Relaxed crystal structures

SrTaO2N (I4/mcm), relaxed in r2SCAN:
{"group": "I4/mcm", "cell": {"a": 5.621, "c": 8.191}, "sites": [["Sr", "4b", 0, 0.5, 0.25], ["Ta", "4c", 0, 0, 0], ["O", "8h", 0.2026, 0.7026, 0], ["N", "4a", 0, 0, 0.25]]}

NaCuTa2O6 (P42/nmc), relaxed in r2SCAN:
{"group": "P4_2/nmc", "origin": 2, "cell": {"a": 7.625, "c": 7.652}, "sites": [["Na", "4d", 0.25, 0.25, 0.2281], ["Cu", "2a", 0.75, 0.25, 0.75], ["Cu", "2b", 0.75, 0.25, 0.25], ["Ta", "8e", 0, 0, 0], ["O", "8g", 0.25, 0.0572, 0.966], ["O", "8g", 0.25, 0.5438, 0.566], ["O", "8f", 0.446, 0.554, 0.25]]}

Na3CuTa4O12 (P42/nmc), relaxed in r2SCAN:
{"group": "P4_2/nmc", "origin": 2, "cell": {"a": 7.719, "c": 7.663}, "sites": [["Na", "4d", 0.25, 0.25, 0.2444], ["Cu", "2a", 0.75, 0.25, 0.75], ["Na", "2b", 0.75, 0.25, 0.25], ["Ta", "8e", 0, 0, 0], ["O", "8g", 0.25, 0.0147, 0.948], ["O", "8g", 0.25, 0.5006, 0.5557], ["O", "8f", 0.4452, 0.5548, 0.25]]}

Na3CuTa2Sb2O12 (P42/n), relaxed in r2SCAN:
{"group": "P4_2/n", "origin": 2, "cell": {"a": 7.685, "c": 7.666}, "sites": [["Na", "4e", 0.75, 0.25, 0.2359], ["Cu", "2b", 0.25, 0.25, 0.75], ["Na", "2a", 0.25, 0.25, 0.25], ["Ta", "4c", 0, 0, 0], ["Sb", "4d", 0, 0, 0.5], ["O", "8g", 0.7494, 0.0277, 0.9522], ["O", "8g", 0.7494, 0.5137, 0.557], ["O", "8g", 0.9473, 0.552, 0.2501]]}

NaLa2CuGa2Ta2O12 (P42/n), relaxed in r2SCAN:
{"group": "P4_2/n", "origin": 2, "cell": {"a": 7.702, "c": 7.89}, "sites": [["La", "4e", 0.75, 0.25, 0.2312], ["Cu", "2b", 0.25, 0.25, 0.75], ["Na", "2a", 0.25, 0.25, 0.25], ["Ta", "4c", 0, 0, 0], ["Ga", "4d", 0, 0, 0.5], ["O", "8g", 0.7478, 0.0445, 0.9692], ["O", "8g", 0.7499, 0.5196, 0.5513], ["O", "8g", 0.9551, 0.5425, 0.2537]]}

NaSr2CuTi2Ta2O12 (P42/n), relaxed in r2SCAN:
{"group": "P4_2/n", "origin": 2, "cell": {"a": 7.727, "c": 7.809}, "sites": [["Sr", "4e", 0.75, 0.25, 0.2352], ["Cu", "2b", 0.25, 0.25, 0.75], ["Na", "2a", 0.25, 0.25, 0.25], ["Ta", "4c", 0, 0, 0], ["Ti", "4d", 0, 0, 0.5], ["O", "8g", 0.7483, 0.0304, 0.9665], ["O", "8g", 0.7487, 0.5164, 0.5463], ["O", "8g", 0.9548, 0.5448, 0.2496]]}

Na7CuTa4Sb4O24 (P-4), relaxed in r2SCAN:
{"group": "P-4", "cell": {"a": 7.716, "c": 7.689}, "sites": [["Na", "1a", 0, 0, 0], ["Na", "1d", 0.5, 0.5, 0.5], ["Na", "1b", 0, 0, 0.5], ["Cu", "1c", 0.5, 0.5, 0], ["Na", "2g", 0, 0.5, 0.0161], ["Na", "2g", 0, 0.5, 0.5158], ["Ta", "4h", 0.7487, 0.7487, 0.7493], ["Sb", "4h", 0.7495, 0.7492, 0.2493], ["O", "4h", 0.4997, 0.7852, 0.7105], ["O", "4h", 0.0006, 0.7186, 0.7908], ["O", "4h", 0.4994, 0.2715, 0.301], ["O", "4h", 0.0002, 0.2258, 0.201], ["O", "4h", 0.7, 0.2986, -0.0003], ["O", "4h", 0.7906, 0.2096, 0.5001]]}

Na3CuTa4O12 (P-4m2), relaxed in r2SCAN:
{"group": "P-4m2", "cell": {"a": 7.7, "c": 7.699}, "sites": [["Cu", "1a", 0, 0, 0], ["Cu", "1b", 0.5, 0.5, 0], ["Na", "1c", 0.5, 0.5, 0.5], ["Na", "1d", 0, 0, 0.5], ["Na", "2g", 0, 0.5, 0.0171], ["Na", "2g", 0, 0.5, 0.5208], ["Ta", "8l", 0.2509, 0.2503, 0.2486], ["O", "4j", 0.2062, 0, 0.8083], ["O", "4j", 0.2965, 0, 0.2175], ["O", "4k", 0.2009, 0.5, 0.284], ["O", "4k", 0.2817, 0.5, 0.7007], ["O", "4h", 0.3021, 0.3021, 0], ["O", "4i", 0.2109, 0.2109, 0.5]]}

Na3CuTa4O12 (Pm), relaxed in r2SCAN:
{"group": "Pm", "cell": {"a": 5.544, "b": 7.718, "c": 5.38, "beta": 90.36}, "sites": [["Cu", "1a", 0.9355, 0, 0.0264], ["Na", "1a", 0.5283, 0, 0.5064], ["Na", "1b", 0.9608, 0.5, 0.0138], ["Na", "1b", 0.47, 0.5, 0.493], ["Ta", "2c", -0.0002, 0.2488, 0.506], ["Ta", "2c", 0.4902, 0.2515, 0.0034], ["O", "1a", 0.4841, 0, 0.0718], ["O", "1a", 1.002, 0, 0.3963], ["O", "1b", 0.5395, 0.5, 0.9216], ["O", "1b", 0.0122, 0.5, 0.5769], ["O", "2c", 0.307, 0.2201, 0.697], ["O", "2c", 0.8079, 0.1984, 0.7963], ["O", "2c", 0.7175, 0.2866, 0.2926], ["O", "2c", 0.2218, 0.2995, 0.2087]]}

Na3CuTa4O12 (R3), relaxed in r2SCAN:
{"group": "R3", "cell": {"a": 5.41, "c": 27.356}, "sites": [["Cu", "3a", 0, 0, 0.1267], ["Na", "3a", 0, 0, 0.3792], ["Na", "3a", 0, 0, 0.6319], ["Na", "3a", 0, 0, 0.8848], ["Ta", "3a", 0, 0, 0.0038], ["Ta", "3a", 0, 0, 0.2526], ["Ta", "3a", 0, 0, 0.503], ["Ta", "3a", 0, 0, 0.7538], ["O", "9b", 0.3906, -0.0024, 0.1251], ["O", "9b", 0.5698, -0.0077, 0.3748], ["O", "9b", 0.4291, -0.0025, 0.6253], ["O", "9b", 0.5764, 0.003, 0.8759]]}
